Relaxed structures: P21/c MoO2(10-1) on P3221 SiO2(10-10)

1 cell of MoO2(10-1) on 1 of SiO2(10-10), with [010] along [1-210]; the film is strained by +0.2% and −3.3% in the plane and +1.7% along its normal. The learned potential PET-MAD placed the film on the substrate, for up to three pairs of terminations. DFT then relaxed up to 6 Å on each side of the interface, with the rest of the substrate held and the rest of the film rigid, and the same atoms of each slab alone.

The interface (10 Mo, 50 O and 15 Si atoms), relaxed in r2SCAN+rVV10:
75
Lattice="4.874 0 0 0 5.3827 0 0 0 48" pbc="T T F"
O 4.473 4.505 6.944
Si 4.843 3.753 8.195
O 4.135 2.419 8.737
O 1.075 4.196 9.291
O 2.128 1.178 9.881
Si 3.595 1.794 10.127
Si 1.16 5.38 10.403
O 4.555 0.599 10.633
O 3.562 2.972 11.229
O 1.696 4.76 11.786
Si 2.619 3.579 12.389
O 1.676 2.396 12.954
O 3.544 4.193 13.554
O 4.529 1.19 14.122
Si 1.132 1.794 14.348
Si 3.569 0 14.648
O 2.092 0.604 14.874
O 1.107 2.984 15.443
O 4.112 4.779 16.041
Si 0.173 3.588 16.609
O 4.112 2.398 17.177
O 1.107 4.193 17.775
O 2.092 1.19 18.343
Si 3.569 1.794 18.569
Si 1.132 0 18.869
O 4.529 0.604 19.095
O 3.544 2.984 19.664
O 1.675 4.779 20.262
Si 2.61 3.588 20.83
O 1.675 2.398 21.398
O 3.544 4.193 21.996
O 4.529 1.19 22.565
Si 1.132 1.794 22.791
Si 3.57 0.002 23.089
O 2.091 0.601 23.31
O 1.092 2.973 23.896
O 4.123 4.789 24.48
Si 0.126 3.556 25.048
O 3.999 2.387 25.545
O 1.029 4.082 26.278
O 1.977 1.116 26.65
Si 3.439 1.765 26.92
Si 1 5.359 27.266
O 4.355 0.51 27.406
O 3.404 2.898 28.087
O 1.541 4.845 28.737
O 1.084 1.993 29.018
Mo 2.408 3.169 29.727
Mo 2.187 0.853 30.093
O 3.424 4.722 30.689
O 3.485 2.074 30.974
O 1.056 3.473 31.259
O 0.984 0.825 31.478
Mo 4.726 4.676 32.276
Mo 4.781 2.3 32.397
O 3.72 0.768 33.303
O 3.614 3.535 33.436
O 1.17 4.835 33.714
O 1.284 2.211 33.847
Mo 2.341 0.71 34.724
Mo 2.278 3.669 34.857
O 3.316 2.169 35.811
O 3.392 4.91 35.932
O 0.978 0.845 36.158
O 0.882 3.581 36.29
Mo 4.7 2.091 37.173
Mo 4.753 5.042 37.275
O 3.693 3.547 38.307
O 3.638 0.904 38.403
O 1.112 2.238 38.752
O 1.182 4.944 38.836
Mo 2.356 3.521 39.607
Mo 2.314 0.98 39.693
O 2.725 4.911 40.871
O 2.454 2.284 41.063

The strained slab of P21/c MoO2(10-1) alone (10 Mo and 20 O atoms), relaxed in r2SCAN+rVV10:
30
Lattice="4.874 0 0 0 5.3827 0 0 0 25.6" pbc="T T F"
O 1.99 2.077 6.645
O 1.998 4.836 6.648
Mo 2.324 3.453 7.935
Mo 2.282 0.769 8.027
O 3.568 2.119 8.703
O 3.579 4.797 8.658
O 0.936 0.777 9.333
O 1.056 3.449 9.259
Mo 4.735 4.664 10.333
Mo 4.763 2.256 10.401
O 3.683 0.757 11.272
O 3.579 3.482 11.408
O 1.15 4.819 11.717
O 1.247 2.182 11.813
Mo 2.319 0.68 12.733
Mo 2.256 3.639 12.866
O 3.293 2.14 13.821
O 3.37 4.88 13.941
O 0.956 0.816 14.168
O 0.86 3.552 14.299
Mo 4.678 2.062 15.182
Mo 4.731 5.013 15.284
O 3.671 3.518 16.316
O 3.615 0.875 16.412
O 1.089 2.209 16.761
O 1.159 4.914 16.845
Mo 2.334 3.492 17.616
Mo 2.292 0.95 17.702
O 2.703 4.881 18.88
O 2.432 2.255 19.072

The interface (10 Mo, 50 O and 15 Si atoms), relaxed in r2SCAN+rVV10:
75
Lattice="4.874 0 0 0 5.3827 0 0 0 46.08" pbc="T T F"
O 0.984 3.945 6.569
O 2.753 0.761 6.807
Si 1.468 5.165 7.358
Si 3.839 1.584 7.576
O 0.406 1.032 7.664
O 3.558 2.802 8.52
O 1.97 4.863 8.922
Si 2.636 3.586 9.617
O 1.626 2.469 10.192
O 3.572 4.16 10.804
O 4.532 1.18 11.327
Si 1.129 1.802 11.572
Si 3.569 0 11.872
O 2.092 0.604 12.098
O 1.107 2.984 12.667
O 4.112 4.779 13.265
Si 0.173 3.588 13.833
O 4.112 2.398 14.401
O 1.107 4.193 14.999
O 2.092 1.19 15.568
Si 3.569 1.794 15.793
Si 1.132 0 16.093
O 4.529 0.604 16.32
O 3.544 2.984 16.888
O 1.675 4.779 17.486
Si 2.61 3.588 18.054
O 1.675 2.398 18.622
O 3.544 4.193 19.22
O 4.529 1.19 19.789
Si 1.132 1.794 20.015
Si 3.569 0 20.315
O 2.092 0.604 20.541
O 1.107 2.984 21.109
O 4.112 4.771 21.706
Si 0.099 3.517 22.252
O 3.989 2.301 22.666
O 0.918 3.999 23.557
O 2.036 0.968 23.797
Si 3.439 1.706 24.062
Si 1.034 5.308 24.503
O 4.476 0.629 24.67
O 3.218 2.952 25.061
O 1.589 4.846 25.973
Si 2.463 3.509 26.369
O 1.371 2.476 26.964
O 3.769 1.116 27.253
O 3.672 3.865 27.417
Mo 4.843 2.352 28.279
Mo 4.663 0.005 28.477
O 0.978 3.921 29.24
O 1.03 1.214 29.497
O 3.497 2.575 29.716
O 3.405 5.338 29.87
Mo 2.327 3.81 30.75
Mo 2.365 1.411 30.874
O 1.337 5.276 31.802
O 1.237 2.663 31.93
O 3.668 3.963 32.161
O 3.775 1.332 32.301
Mo 4.817 5.216 33.196
Mo 4.754 2.792 33.33
O 0.917 1.293 34.284
O 0.994 4.033 34.404
O 3.454 5.351 34.631
O 3.358 2.705 34.763
Mo 2.302 1.214 35.646
Mo 2.355 4.166 35.747
O 1.294 2.67 36.78
O 1.239 0.028 36.876
O 3.587 1.361 37.225
O 3.657 4.067 37.309
Mo 4.832 2.644 38.079
Mo 4.79 0.103 38.166
O 0.326 4.034 39.344
O 0.056 1.408 39.535
